Relaxed structures from a DFT study of interstitial C next to interstitial O in Si (Fd-3m)

They can include metastable forms, forms that only their symmetry keeps from distorting, and reference structures, such as a clean host or a free molecule. Many lattices were held, and may come from another functional. Learned potentials proposed many of the starting structures, and made any amorphous part.

A supercell with the defect (1 C, 1 O and 216 Si atoms, charge +1, net moment 1 μB), relaxed in r2SCAN:
218
Lattice="16.3327 0 0 0 0 16.3327 0 -16.3327 0" pbc="T T T"
Si 6.134 -15.65 0.683
Si 0.673 -15.643 0.671
Si 11.539 -15.64 0.671
Si 3.405 -12.921 0.683
Si 8.847 -12.927 0.688
Si 14.277 -12.909 0.673
Si 0.679 -10.208 0.682
Si 6.128 -10.208 0.688
Si 11.567 -10.206 0.679
Si 3.414 -7.516 0.671
Si 8.849 -7.488 0.679
Si 14.287 -7.497 0.677
Si 0.679 -4.783 0.664
Si 6.146 -4.777 0.672
Si 11.558 -4.767 0.678
Si 3.411 -2.049 0.671
Si 8.847 -2.043 0.682
Si 14.272 -2.043 0.664
Si 4.771 -14.284 2.032
Si 15.642 -14.273 2.017
Si 2.041 -11.563 2.039
Si 7.483 -11.571 2.048
Si 12.92 -11.564 2.048
Si 15.644 -8.863 2.036
Si 10.205 -8.849 2.041
Si 2.041 -6.167 2
Si 7.491 -6.135 2.048
Si 12.918 -6.137 2.027
Si 4.782 -3.413 2.016
Si 10.192 -3.411 2.036
Si 15.635 -3.42 2.003
Si 2.041 -0.681 2.012
Si 7.492 -0.681 2.039
Si 12.888 -0.681 2
Si 10.195 -14.288 2.055
Si 4.766 -8.86 2.055
Si 14.225 -15.625 3.321
Si 3.43 -4.83 3.32
Si 0.666 -2.056 3.339
Si 3.4 -15.655 3.369
Si 8.834 -15.651 3.417
Si 0.67 -12.919 3.386
Si 6.12 -12.934 3.41
Si 11.558 -12.925 3.41
Si 3.403 -10.221 3.417
Si 8.844 -10.21 3.405
Si 14.285 -10.211 3.411
Si 0.686 -7.518 3.376
Si 6.13 -7.497 3.41
Si 11.564 -7.49 3.403
Si 8.844 -4.77 3.411
Si 14.28 -4.775 3.374
Si 6.136 -2.052 3.386
Si 11.537 -2.036 3.377
Si 2.036 -3.495 4.617
Si 15.56 -0.687 4.617
Si 2.045 -14.286 4.718
Si 15.629 -6.175 4.706
Si 12.88 -3.426 4.706
Si 4.77 -0.677 4.718
Si 7.462 -14.301 4.781
Si 12.924 -14.287 4.761
Si 4.754 -11.593 4.781
Si 10.195 -11.571 4.772
Si 15.651 -11.572 4.768
Si 2.043 -8.853 4.767
Si 7.483 -8.86 4.772
Si 12.921 -8.85 4.769
Si 4.767 -6.131 4.761
Si 10.205 -6.134 4.769
Si 7.483 -3.404 4.768
Si 10.202 -0.68 4.767
Si 0.547 -15.623 5.938
Si 3.432 -2.175 5.937
Si 0.701 -4.842 6.013
Si 14.213 -2.022 6.014
Si 6.093 -15.671 6.142
Si 11.567 -15.649 6.125
Si 3.383 -12.961 6.142
Si 8.832 -12.937 6.132
Si 14.296 -12.94 6.131
Si 0.681 -10.213 6.128
Si 6.118 -10.222 6.132
Si 11.564 -10.213 6.128
Si 3.406 -7.488 6.125
Si 8.842 -7.491 6.128
Si 14.291 -7.49 6.123
Si 6.114 -4.758 6.131
Si 11.565 -4.764 6.123
Si 8.842 -2.041 6.128
Si 1.725 -0.998 6.96
Si 15.668 -3.388 7.214
Si 4.7 -14.354 7.524
Si 10.205 -14.29 7.488
Si 15.668 -14.311 7.487
Si 2.041 -11.573 7.49
Si 7.472 -11.582 7.499
Si 12.932 -11.572 7.485
Si 4.765 -8.849 7.487
Si 10.222 -8.832 7.486
Si 15.654 -8.848 7.484
Si 2.036 -6.124 7.478
Si 7.483 -6.122 7.485
Si 12.99 -6.065 7.479
Si 4.744 -3.387 7.486
Si 10.207 -3.401 7.484
Si 7.482 -0.681 7.49
Si 12.931 -0.686 7.478
O 0.531 -2.194 7.716
C 2.201 -0.521 8.617
Si 8.844 -15.65 8.848
Si 14.302 -15.665 8.844
Si 11.571 -12.931 8.847
Si 3.405 -10.211 8.848
Si 8.85 -10.205 8.844
Si 14.293 -10.21 8.845
Si 0.683 -7.485 8.842
Si 6.123 -7.484 8.847
Si 11.604 -7.451 8.833
Si 3.39 -4.753 8.844
Si 8.845 -4.761 8.845
Si 14.399 -4.656 8.826
Si 11.57 -2.039 8.842
Si 6.095 -12.959 8.853
Si 0.699 -12.944 8.855
Si 6.111 -2.023 8.855
Si 3.429 -15.626 9.101
Si 1.028 -1.695 9.346
Si 7.492 -14.286 10.213
Si 12.936 -14.295 10.205
Si 4.768 -11.563 10.213
Si 10.214 -11.561 10.205
Si 15.655 -11.576 10.202
Si 2.045 -8.846 10.204
Si 7.493 -8.84 10.205
Si 12.939 -8.834 10.198
Si 4.76 -6.119 10.205
Si 10.221 -6.116 10.198
Si 15.678 -6.099 10.196
Si 7.479 -3.4 10.202
Si 12.956 -3.377 10.196
Si 10.209 -0.677 10.204
Si 2.038 -14.206 10.329
Si 4.849 -0.684 10.329
Si 2.125 -3.462 10.362
Si 15.593 -0.597 10.362
Si 14.298 -7.465 11.55
Si 11.59 -4.757 11.55
Si 11.568 -15.651 11.567
Si 6.186 -15.631 11.638
Si 3.424 -12.869 11.637
Si 8.852 -12.919 11.566
Si 14.291 -12.927 11.57
Si 0.681 -10.207 11.562
Si 6.135 -10.203 11.566
Si 11.573 -10.194 11.559
Si 3.404 -7.487 11.567
Si 8.861 -7.482 11.559
Si 0.677 -4.79 11.63
Si 6.128 -4.764 11.57
Si 8.848 -2.041 11.562
Si 14.265 -2.045 11.63
Si 0.682 -15.588 11.671
Si 3.467 -2.04 11.671
Si 10.21 -14.284 12.925
Si 7.49 -11.565 12.93
Si 12.927 -11.559 12.921
Si 4.771 -8.845 12.925
Si 10.211 -8.844 12.926
Si 15.653 -8.836 12.911
Si 7.496 -6.127 12.921
Si 12.933 -6.122 12.921
Si 10.219 -3.401 12.911
Si 4.778 -14.277 12.958
Si 15.631 -14.248 12.99
Si 2.037 -11.532 12.962
Si 2.054 -6.148 12.958
Si 4.807 -3.424 12.99
Si 15.649 -3.406 12.962
Si 2.051 -0.672 12.973
Si 7.523 -0.686 12.962
Si 12.907 -0.668 12.958
Si 3.415 -15.64 14.314
Si 8.863 -15.645 14.302
Si 14.273 -15.641 14.314
Si 0.68 -12.9 14.319
Si 6.136 -12.919 14.307
Si 11.566 -12.919 14.284
Si 3.41 -10.192 14.302
Si 8.85 -10.205 14.29
Si 14.29 -10.195 14.275
Si 0.681 -7.503 14.298
Si 6.135 -7.489 14.284
Si 11.571 -7.484 14.284
Si 3.414 -4.782 14.314
Si 8.86 -4.765 14.275
Si 14.281 -4.774 14.301
Si 0.68 -2.042 14.311
Si 6.155 -2.043 14.319
Si 11.551 -2.041 14.298
Si 12.927 -8.847 15.644
Si 10.208 -6.127 15.644
Si 15.648 -6.14 15.647
Si 12.915 -3.407 15.647
Si 2.042 -14.278 15.659
Si 7.495 -14.287 15.657
Si 12.911 -14.277 15.66
Si 4.767 -11.56 15.657
Si 10.206 -11.566 15.653
Si 15.641 -11.545 15.655
Si 2.043 -8.855 15.656
Si 7.488 -8.849 15.653
Si 4.778 -6.144 15.66
Si 2.046 -3.412 15.655
Si 7.51 -3.413 15.655
Si 4.777 -0.68 15.659
Si 10.2 -0.679 15.656
Si 15.643 -0.676 15.655

A supercell with the defect (1 C, 1 O and 64 Si atoms, charge +1, net moment 1 μB), relaxed in r2SCAN:
66
Lattice="10.8884 0 0 0 0 10.8885 0 -10.8885 0" pbc="T T T"
Si 6.168 -10.181 0.713
Si 8.853 -7.459 0.654
Si 3.429 -7.443 0.713
Si 0.668 -4.798 0.716
Si 6.151 -4.757 0.653
Si 8.812 -2.054 0.716
Si 0.679 -10.147 0.762
Si 3.464 -2.043 0.763
Si 4.783 -8.828 2.049
Si 7.481 -6.129 2.026
Si 10.189 -3.421 2.04
Si 10.182 -8.801 2.063
Si 2.046 -6.143 2.052
Si 4.81 -3.429 2.063
Si 2.052 -0.67 2.058
Si 7.469 -0.676 2.052
Si 3.415 -10.196 3.394
Si 8.785 -10.174 3.367
Si 0.682 -7.488 3.407
Si 6.131 -7.48 3.419
Si 3.436 -4.826 3.366
Si 8.828 -4.782 3.398
Si 0.668 -2.054 3.363
Si 6.123 -2.04 3.407
Si 2.039 -3.486 4.638
Si 10.125 -0.684 4.639
Si 2.056 -8.841 4.745
Si 10.177 -6.168 4.739
Si 7.442 -3.433 4.74
Si 4.77 -0.666 4.745
Si 7.459 -8.85 4.791
Si 4.76 -6.152 4.791
Si 0.55 -10.182 5.952
Si 0.704 -4.838 6.032
Si 3.43 -2.172 5.951
Si 8.773 -2.018 6.033
Si 8.84 -7.502 6.146
Si 6.108 -4.771 6.146
Si 6.098 -10.216 6.157
Si 3.395 -7.512 6.157
Si 1.718 -1.006 6.958
Si 10.222 -3.39 7.22
Si 4.724 -8.887 7.535
Si 10.221 -8.868 7.488
Si 2.037 -6.126 7.487
Si 7.522 -6.089 7.493
Si 4.743 -3.389 7.488
Si 7.485 -0.685 7.488
O 0.525 -2.201 7.724
C 2.206 -0.516 8.607
Si 8.856 -10.219 8.845
Si 0.697 -7.499 8.846
Si 6.129 -7.482 8.842
Si 3.391 -4.755 8.844
Si 8.937 -4.673 8.812
Si 6.111 -2.025 8.845
Si 3.432 -10.179 9.087
Si 1.032 -1.691 9.342
Si 7.5 -8.836 10.197
Si 4.774 -6.111 10.197
Si 10.228 -6.107 10.176
Si 7.503 -3.383 10.176
Si 2.037 -8.771 10.304
Si 4.84 -0.685 10.304
Si 2.123 -3.463 10.353
Si 10.147 -0.6 10.352

A supercell with the defect (1 C, 1 O and 64 Si atoms, charge +1, net moment 1 μB), relaxed in HSE06:
66
Lattice="10.8884 0 0 0 0 10.8885 0 -10.8885 0" pbc="T T T"
Si 6.167 -10.182 0.713
Si 8.854 -7.458 0.654
Si 3.429 -7.444 0.713
Si 0.669 -4.798 0.717
Si 6.153 -4.757 0.654
Si 8.812 -2.053 0.717
Si 0.679 -10.146 0.762
Si 3.465 -2.043 0.762
Si 4.783 -8.829 2.049
Si 7.482 -6.129 2.026
Si 10.19 -3.421 2.04
Si 10.183 -8.799 2.063
Si 2.046 -6.143 2.051
Si 4.812 -3.427 2.063
Si 2.051 -0.671 2.056
Si 7.468 -0.677 2.051
Si 3.414 -10.197 3.394
Si 8.784 -10.173 3.365
Si 0.683 -7.488 3.409
Si 6.131 -7.48 3.419
Si 3.437 -4.826 3.364
Si 8.829 -4.782 3.398
Si 0.668 -2.054 3.364
Si 6.122 -2.039 3.409
Si 2.039 -3.488 4.635
Si 10.123 -0.683 4.635
Si 2.055 -8.843 4.746
Si 10.177 -6.167 4.74
Si 7.443 -3.434 4.74
Si 4.768 -0.667 4.746
Si 7.459 -8.85 4.79
Si 4.76 -6.152 4.79
Si 0.546 -10.183 5.952
Si 0.705 -4.837 6.032
Si 3.428 -2.176 5.952
Si 8.773 -2.018 6.032
Si 8.839 -7.502 6.145
Si 6.108 -4.772 6.145
Si 6.098 -10.216 6.156
Si 3.394 -7.513 6.156
Si 1.711 -1.011 6.959
Si 10.223 -3.388 7.221
Si 4.726 -8.884 7.534
Si 10.22 -8.866 7.488
Si 2.038 -6.126 7.487
Si 7.522 -6.089 7.492
Si 4.744 -3.391 7.488
Si 7.485 -0.684 7.487
O 0.522 -2.2 7.731
C 2.206 -0.516 8.606
Si 8.854 -10.217 8.845
Si 0.697 -7.499 8.845
Si 6.13 -7.481 8.843
Si 3.394 -4.757 8.845
Si 8.936 -4.675 8.812
Si 6.112 -2.026 8.845
Si 3.434 -10.177 9.087
Si 1.031 -1.691 9.347
Si 7.5 -8.835 10.198
Si 4.776 -6.111 10.198
Si 10.229 -6.106 10.176
Si 7.504 -3.382 10.176
Si 2.037 -8.772 10.302
Si 4.84 -0.685 10.303
Si 2.126 -3.464 10.354
Si 10.147 -0.596 10.354

A supercell with the defect (1 C, 1 O and 64 Si atoms, charge +1, net moment 1 μB), relaxed in PBEsol:
66
Lattice="10.8884 0 0 0 0 10.8885 0 -10.8885 0" pbc="T T T"
Si 6.169 -10.18 0.712
Si 8.854 -7.459 0.651
Si 3.431 -7.443 0.712
Si 0.661 -4.805 0.72
Si 6.151 -4.757 0.651
Si 8.805 -2.061 0.719
Si 0.682 -10.148 0.76
Si 3.463 -2.04 0.76
Si 4.786 -8.825 2.049
Si 7.481 -6.13 2.025
Si 10.186 -3.424 2.045
Si 10.182 -8.799 2.063
Si 2.046 -6.147 2.053
Si 4.812 -3.428 2.063
Si 2.053 -0.67 2.057
Si 7.465 -0.676 2.053
Si 3.417 -10.194 3.39
Si 8.782 -10.172 3.363
Si 0.683 -7.49 3.411
Si 6.133 -7.478 3.421
Si 3.438 -4.829 3.362
Si 8.826 -4.785 3.401
Si 0.669 -2.053 3.362
Si 6.121 -2.039 3.411
Si 2.038 -3.488 4.632
Si 10.123 -0.684 4.632
Si 2.062 -8.841 4.747
Si 10.174 -6.171 4.744
Si 7.439 -3.437 4.743
Si 4.771 -0.66 4.746
Si 7.46 -8.85 4.792
Si 4.761 -6.151 4.792
Si 0.546 -10.179 5.945
Si 3.433 -2.176 5.944
Si 0.707 -4.839 6.03
Si 8.772 -2.015 6.029
Si 6.1 -10.214 6.159
Si 3.397 -7.511 6.159
Si 8.839 -7.506 6.151
Si 6.105 -4.772 6.151
Si 1.715 -1.008 6.953
Si 10.217 -3.393 7.217
Si 4.728 -8.882 7.537
Si 10.224 -8.87 7.489
Si 2.037 -6.125 7.488
Si 7.524 -6.087 7.495
Si 4.74 -3.386 7.489
Si 7.486 -0.685 7.487
O 0.521 -2.201 7.73
C 2.212 -0.511 8.605
Si 8.856 -10.221 8.844
Si 0.699 -7.502 8.844
Si 6.131 -7.48 8.84
Si 3.39 -4.754 8.843
Si 8.939 -4.671 8.808
Si 6.109 -2.023 8.843
Si 3.436 -10.175 9.082
Si 1.043 -1.679 9.355
Si 7.501 -8.836 10.195
Si 4.774 -6.11 10.195
Si 10.226 -6.109 10.173
Si 7.5 -3.385 10.172
Si 2.037 -8.772 10.303
Si 4.84 -0.684 10.303
Si 2.123 -3.473 10.362
Si 10.137 -0.599 10.362

A supercell with the defect (1 C, 1 O and 64 Si atoms, charge +1, net moment 1 μB), relaxed in RPBE:
66
Lattice="10.8884 0 0 0 0 10.8885 0 -10.8885 0" pbc="T T T"
Si 6.171 -10.179 0.713
Si 8.854 -7.459 0.652
Si 3.432 -7.441 0.713
Si 0.663 -4.801 0.718
Si 6.151 -4.757 0.652
Si 8.809 -2.06 0.717
Si 0.681 -10.146 0.763
Si 3.466 -2.04 0.763
Si 4.785 -8.826 2.049
Si 7.48 -6.13 2.025
Si 10.188 -3.423 2.043
Si 10.181 -8.799 2.063
Si 2.045 -6.144 2.052
Si 4.812 -3.429 2.063
Si 2.053 -0.67 2.058
Si 7.467 -0.678 2.052
Si 3.417 -10.194 3.392
Si 8.784 -10.173 3.365
Si 0.683 -7.49 3.408
Si 6.132 -7.478 3.421
Si 3.438 -4.827 3.364
Si 8.826 -4.784 3.398
Si 0.669 -2.053 3.364
Si 6.122 -2.039 3.408
Si 2.038 -3.488 4.635
Si 10.123 -0.685 4.635
Si 2.06 -8.84 4.746
Si 10.173 -6.173 4.739
Si 7.437 -3.438 4.74
Si 4.772 -0.662 4.745
Si 7.459 -8.851 4.792
Si 4.759 -6.152 4.792
Si 0.547 -10.176 5.946
Si 3.435 -2.175 5.944
Si 0.704 -4.844 6.027
Si 8.767 -2.018 6.027
Si 8.839 -7.505 6.149
Si 6.105 -4.773 6.15
Si 6.1 -10.215 6.159
Si 3.396 -7.511 6.159
Si 1.72 -1.003 6.951
Si 10.207 -3.404 7.213
Si 4.729 -8.881 7.535
Si 10.223 -8.869 7.49
Si 2.036 -6.125 7.488
Si 7.521 -6.09 7.494
Si 4.742 -3.387 7.49
Si 7.486 -0.686 7.488
O 0.517 -2.206 7.729
C 2.215 -0.508 8.606
Si 8.857 -10.221 8.844
Si 0.698 -7.5 8.845
Si 6.131 -7.48 8.84
Si 3.39 -4.754 8.844
Si 8.934 -4.677 8.809
Si 6.11 -2.024 8.845
Si 3.443 -10.168 9.086
Si 1.041 -1.681 9.358
Si 7.501 -8.836 10.195
Si 4.774 -6.11 10.195
Si 10.226 -6.109 10.174
Si 7.501 -3.385 10.173
Si 2.037 -8.769 10.304
Si 4.843 -0.684 10.305
Si 2.126 -3.469 10.362
Si 10.14 -0.597 10.362
